Relaxed crystal structures

Ru2VO5 (Pm), relaxed in r2SCAN+U:
{"group": "Pm", "cell": {"a": 5.55, "b": 3.179, "c": 10.276, "beta": 100.19}, "sites": [["Ru", "1a", 0, 0, 0], ["Ru", "1a", 0.1954, 0, 0.5991], ["Ru", "1b", 0.4972, 0.5, 0.9985], ["Ru", "1b", 0.6968, 0.5, 0.5976], ["V", "1a", 0.7535, 0, 0.2968], ["V", "1b", 0.2652, 0.5, 0.3005], ["O", "1a", 0.3042, 0, 0.9195], ["O", "1a", 0.4347, 0, 0.3005], ["O", "1a", 0.5503, 0, 0.6684], ["O", "1a", 0.693, 0, 0.0989], ["O", "1a", 0.8332, 0, 0.498], ["O", "1b", 0.0541, 0.5, 0.6774], ["O", "1b", 0.2032, 0.5, 0.0982], ["O", "1b", 0.3275, 0.5, 0.4995], ["O", "1b", 0.8072, 0.5, 0.93], ["O", "1b", 0.9324, 0.5, 0.2963]]}

Ru2VO5 (C2/c), relaxed in r2SCAN+U:
{"group": "C2/c", "cell": {"a": 9.611, "b": 5.071, "c": 7.329, "beta": 110.91}, "sites": [["V", "4a", 0, 0, 0], ["Ru", "8f", 0.1155, 0.4857, 0.2154], ["O", "8f", 0.0918, 0.6699, 0.9596], ["O", "8f", 0.1906, 0.1427, 0.1501], ["O", "4e", 0, 0.8234, 0.25]]}

Ru2VO5 (Cc), relaxed in r2SCAN+U:
{"group": "Cc", "cell": {"a": 10.049, "b": 5.015, "c": 7.253, "beta": 112.09}, "sites": [["Ru", "4a", 0, -0.008, 0], ["V", "4a", 0.128, 0.4869, 0.2137], ["Ru", "4a", 0.8826, 0.5115, 0.7886], ["O", "4a", 0.0902, 0.6475, 0.9478], ["O", "4a", 0.9139, 0.3358, 0.0517], ["O", "4a", 0.1929, 0.1541, 0.1596], ["O", "4a", 0.8033, 0.8516, 0.8398], ["O", "4a", 0.0026, 0.8089, 0.2514]]}

Ru2VO5 (Pm), relaxed in r2SCAN+U:
{"group": "Pm", "cell": {"a": 4.482, "b": 2.932, "c": 63.865, "beta": 90.15}, "sites": [["Ru", "1a", 0, 0, 0], ["Ru", "1a", 0.0006, 0, 0.3449], ["Ru", "1a", 0.0169, 0, 0.0726], ["Ru", "1a", 0.0304, 0, 0.2911], ["Ru", "1a", 0.0346, 0, 0.1453], ["Ru", "1a", 0.0581, 0, 0.2218], ["Ru", "1a", 0.5366, 0, 0.2695], ["Ru", "1a", 0.9502, 0, 0.7821], ["Ru", "1a", 0.967, 0, 0.8547], ["Ru", "1a", 0.9839, 0, 0.9274], ["Ru", "1b", 0.0828, 0.5, 0.2579], ["Ru", "1b", 0.4554, 0.5, 0.745], ["Ru", "1b", 0.4673, 0.5, 0.6723], ["Ru", "1b", 0.4788, 0.5, 0.5997], ["Ru", "1b", 0.4897, 0.5, 0.527], ["Ru", "1b", 0.5012, 0.5, 0.4544], ["Ru", "1b", 0.5136, 0.5, 0.3818], ["Ru", "1b", 0.5242, 0.5, 0.1822], ["Ru", "1b", 0.5337, 0.5, 0.3053], ["Ru", "1b", 0.5615, 0.5, 0.2358], ["V", "1a", 0.0067, 0, 0.4179], ["V", "1a", 0.9575, 0, 0.709], ["V", "1a", 0.9734, 0, 0.6359], ["V", "1a", 0.9838, 0, 0.5634], ["V", "1a", 0.9957, 0, 0.4907], ["V", "1b", 0.4579, 0.5, 0.8182], ["V", "1b", 0.4754, 0.5, 0.8911], ["V", "1b", 0.4918, 0.5, 0.9637], ["V", "1b", 0.5086, 0.5, 0.0363], ["V", "1b", 0.525, 0.5, 0.1091], ["O", "1a", 0.2384, 0, 0.759], ["O", "1a", 0.2534, 0, 0.6865], ["O", "1a", 0.2581, 0, 0.3188], ["O", "1a", 0.2576, 0, 0.8321], ["O", "1a", 0.2633, 0, 0.614], ["O", "1a", 0.2743, 0, 0.5414], ["O", "1a", 0.2758, 0, 0.9047], ["O", "1a", 0.2841, 0, 0.4687], ["O", "1a", 0.2891, 0, 0.3956], ["O", "1a", 0.2918, 0, 0.9773], ["O", "1a", 0.2941, 0, 0.1956], ["O", "1a", 0.3067, 0, 0.0499], ["O", "1a", 0.3196, 0, 0.122], ["O", "1a", 0.661, 0, 0.8051], ["O", "1a", 0.6745, 0, 0.7303], ["O", "1a", 0.6761, 0, 0.8774], ["O", "1a", 0.6824, 0, 0.6578], ["O", "1a", 0.6922, 0, 0.9501], ["O", "1a", 0.6942, 0, 0.5853], ["O", "1a", 0.7051, 0, 0.5127], ["O", "1a", 0.708, 0, 0.0227], ["O", "1a", 0.7194, 0, 0.4403], ["O", "1a", 0.7285, 0, 0.0955], ["O", "1a", 0.7325, 0, 0.3682], ["O", "1a", 0.7563, 0, 0.1692], ["O", "1b", 0.1651, 0.5, 0.722], ["O", "1b", 0.1702, 0.5, 0.7965], ["O", "1b", 0.1737, 0.5, 0.6496], ["O", "1b", 0.1839, 0.5, 0.8691], ["O", "1b", 0.1855, 0.5, 0.577], ["O", "1b", 0.196, 0.5, 0.5043], ["O", "1b", 0.2004, 0.5, 0.9417], ["O", "1b", 0.2115, 0.5, 0.4316], ["O", "1b", 0.2164, 0.5, 0.0143], ["O", "1b", 0.2344, 0.5, 0.3578], ["O", "1b", 0.2359, 0.5, 0.0867], ["O", "1b", 0.2538, 0.5, 0.1588], ["O", "1b", 0.7395, 0.5, 0.7679], ["O", "1b", 0.75, 0.5, 0.8405], ["O", "1b", 0.7628, 0.5, 0.6948], ["O", "1b", 0.7674, 0.5, 0.913], ["O", "1b", 0.7699, 0.5, 0.3314], ["O", "1b", 0.7722, 0.5, 0.6223], ["O", "1b", 0.7833, 0.5, 0.5497], ["O", "1b", 0.7835, 0.5, 0.9857], ["O", "1b", 0.7864, 0.5, 0.2082], ["O", "1b", 0.7925, 0.5, 0.4772], ["O", "1b", 0.7989, 0.5, 0.0583], ["O", "1b", 0.8003, 0.5, 0.405], ["O", "1b", 0.8091, 0.5, 0.1314]]}

Ru2VO5 (P1), relaxed in r2SCAN+U:
{"group": "P1", "cell": {"a": 5.083, "b": 5.564, "c": 7.195, "alpha": 108.93, "beta": 90.08, "gamma": 116.78}, "sites": [["Ru", "1a", 0, 0, 0], ["Ru", "1a", 0.0072, 0.0198, 0.5007], ["Ru", "1a", 0.4106, 0.7782, 0.7899], ["Ru", "1a", 0.6429, 0.2399, 0.7122], ["V", "1a", 0.3657, 0.7441, 0.2764], ["V", "1a", 0.6397, 0.2794, 0.2307], ["O", "1a", 0.0653, 0.406, 0.6616], ["O", "1a", 0.2019, 0.0126, 0.7508], ["O", "1a", 0.27, 0.8445, 0.0589], ["O", "1a", 0.347, 0.382, 0.1625], ["O", "1a", 0.4316, 0.173, 0.4421], ["O", "1a", 0.5731, 0.823, 0.5395], ["O", "1a", 0.6722, 0.6165, 0.8415], ["O", "1a", 0.7558, 0.1932, 0.9633], ["O", "1a", 0.8045, 0.0136, 0.248], ["O", "1a", 0.9518, 0.6202, 0.3386]]}

Ru2VO5 (I41/amd), relaxed in r2SCAN+U:
{"group": "I4_1/amd", "origin": 2, "cell": {"a": 5.606, "c": 12.539}, "sites": [["Ru", "8d", 0, 0, 0.5], ["V", "4a", 0, 0.75, 0.125], ["O", "4b", 0, 0.25, 0.375], ["O", "16h", 0, 0.4828, 0.197]]}

Ru2VO5 (P-1), relaxed in r2SCAN+U:
{"group": "P-1", "cell": {"a": 7.691, "b": 8.62, "c": 5.864, "alpha": 90.46, "beta": 102.36, "gamma": 105.07}, "sites": [["Ru", "2i", 0.3075, 0.7071, 0.4481], ["Ru", "2i", 0.2978, 0.7026, 0.962], ["Ru", "2i", 0.1067, 0.3898, 0.6498], ["Ru", "2i", 0.0858, 0.9196, 0.1369], ["V", "2i", 0.2951, 0.0573, 0.7027], ["V", "2i", 0.3069, 0.3433, 0.2059], ["O", "2i", 0.1164, 0.1598, 0.1497], ["O", "2i", 0.0965, 0.6914, 0.1583], ["O", "2i", 0.2839, 0.4609, 0.9566], ["O", "2i", 0.2823, 0.939, 0.9414], ["O", "2i", 0.116, 0.1508, 0.6735], ["O", "2i", 0.1135, 0.6276, 0.6408], ["O", "2i", 0.2842, 0.4624, 0.446], ["O", "2i", 0.2783, 0.942, 0.4457], ["O", "2i", 0.5129, 0.2761, 0.2368], ["O", "2i", 0.4965, 0.2184, 0.7452]]}

Ru2VO5 (Pmn21), relaxed in r2SCAN+U:
{"group": "Pmn2_1", "cell": {"a": 3.042, "b": 62.678, "c": 4.391}, "sites": [["V", "2a", 0.5, 0.0177, 0.502], ["V", "2a", 0, 0.0532, 0.0019], ["V", "2a", 0.5, 0.0886, 0.5016], ["V", "2a", 0, 0.1241, 0.0003], ["V", "2a", 0.5, 0.1593, 0.5], ["Ru", "2a", 0, 0.1961, -0.0084], ["Ru", "2a", 0.5, 0.233, 0.4903], ["Ru", "2a", 0, 0.27, -0.0099], ["Ru", "2a", 0.5, 0.307, 0.4904], ["Ru", "2a", 0, 0.344, -0.01], ["Ru", "2a", 0.5, 0.381, 0.4916], ["Ru", "2a", 0, 0.4176, -0.0158], ["Ru", "2a", 0.5, 0.4577, 0.5271], ["Ru", "2a", 0, 0.4718, 0.036], ["Ru", "2a", 0, 0.4944, 0.5478], ["O", "2a", 0, 0.0037, 0.2774], ["O", "2a", 0, 0.032, 0.6826], ["O", "2a", 0.5, 0.0389, 0.1826], ["O", "2a", 0.5, 0.0672, 0.7775], ["O", "2a", 0, 0.0746, 0.2776], ["O", "2a", 0, 0.1029, 0.6846], ["O", "2a", 0.5, 0.1099, 0.1853], ["O", "2a", 0.5, 0.138, 0.7791], ["O", "2a", 0, 0.1457, 0.2762], ["O", "2a", 0, 0.1735, 0.6851], ["O", "2a", 0.5, 0.1816, 0.1967], ["O", "2a", 0.5, 0.2102, 0.7884], ["O", "2a", 0, 0.2186, 0.2875], ["O", "2a", 0, 0.2471, 0.695], ["O", "2a", 0.5, 0.2558, 0.1951], ["O", "2a", 0.5, 0.2841, 0.784], ["O", "2a", 0, 0.2929, 0.2841], ["O", "2a", 0, 0.3211, 0.6976], ["O", "2a", 0.5, 0.33, 0.1976], ["O", "2a", 0.5, 0.358, 0.7829], ["O", "2a", 0, 0.3671, 0.283], ["O", "2a", 0, 0.3948, 0.6983], ["O", "2a", 0.5, 0.4044, 0.2012], ["O", "2a", 0.5, 0.4315, 0.7766], ["O", "2a", 0, 0.4438, 0.2632]]}

Ru2VO5 (Cmcm), relaxed in r2SCAN+U:
{"group": "Cmcm", "cell": {"a": 3.865, "b": 9.781, "c": 9.921}, "sites": [["V", "4c", 0, 0.1874, 0.25], ["Ru", "8f", 0, 0.142, 0.5602], ["O", "4c", 0, 0.7556, 0.25], ["O", "8f", 0, 0.051, 0.117], ["O", "8f", 0, 0.3205, 0.0642]]}

Ru2VO5 (P2/c), relaxed in r2SCAN+U:
{"group": "P2/c", "cell": {"a": 9.874, "b": 5.075, "c": 7.246, "beta": 111.33}, "sites": [["Ru", "2a", 0, 0, 0], ["Ru", "2b", 0.5, 0.5, 0], ["Ru", "4g", 0.1158, 0.4848, 0.2198], ["V", "4g", 0.6268, 0.986, 0.207], ["O", "4g", 0.0908, 0.6624, 0.9616], ["O", "4g", 0.5846, 0.1519, 0.942], ["O", "4g", 0.1941, 0.1429, 0.1651], ["O", "4g", 0.6952, 0.6506, 0.1547], ["O", "2e", 0, 0.8158, 0.25], ["O", "2f", 0.5, 0.3023, 0.25]]}

Ru2VO5 (P21/c), relaxed in r2SCAN+U:
{"group": "P2_1/c", "cell": {"a": 25.059, "b": 4.652, "c": 5.615, "beta": 90.13}, "sites": [["Ru", "4e", 0.0496, 0.0013, 0.337], ["Ru", "4e", 0.1482, 0.503, 0.5066], ["Ru", "4e", 0.2494, 0.5036, 0.1848], ["Ru", "4e", 0.4002, 0.5031, 0.2638], ["V", "4e", 0.2999, 0.0066, 0.0877], ["V", "4e", 0.4504, 0.5066, 0.6654], ["O", "4e", 0.0213, 0.1909, 0.6342], ["O", "4e", 0.0782, 0.6896, 0.5371], ["O", "4e", 0.1215, 0.1879, 0.3079], ["O", "4e", 0.1773, 0.6813, 0.2059], ["O", "4e", 0.2245, 0.1565, 0.0057], ["O", "4e", 0.2786, 0.6689, 0.884], ["O", "4e", 0.3253, 0.1648, 0.7614], ["O", "4e", 0.3746, 0.6479, 0.5891], ["O", "4e", 0.4284, 0.1678, 0.4611], ["O", "4e", 0.4759, 0.6617, 0.3389]]}
